Relaxed crystal structures

TiSi2 (Cmcm), relaxed in r2SCAN:
{"group": "Cmcm", "cell": {"a": 3.524, "b": 13.529, "c": 3.565}, "sites": [["Ti", "4c", 0, 0.1033, 0.25], ["Si", "4c", 0, 0.7503, 0.25], ["Si", "4c", 0, 0.4418, 0.25]]}

Ti5Si2N8 (P-3m1), relaxed in r2SCAN:
{"group": "P-3m1", "cell": {"a": 2.963, "c": 19.592}, "sites": [["Ti", "1a", 0, 0, 0], ["Ti", "2d", "2/3", "1/3", 0.1256], ["Ti", "2d", "1/3", "2/3", 0.2514], ["Si", "2d", "2/3", "1/3", 0.3968], ["N", "2d", "1/3", "2/3", 0.0624], ["N", "2c", 0, 0, 0.1884], ["N", "2d", "2/3", "1/3", 0.3078], ["N", "2d", "1/3", "2/3", 0.4215]]}
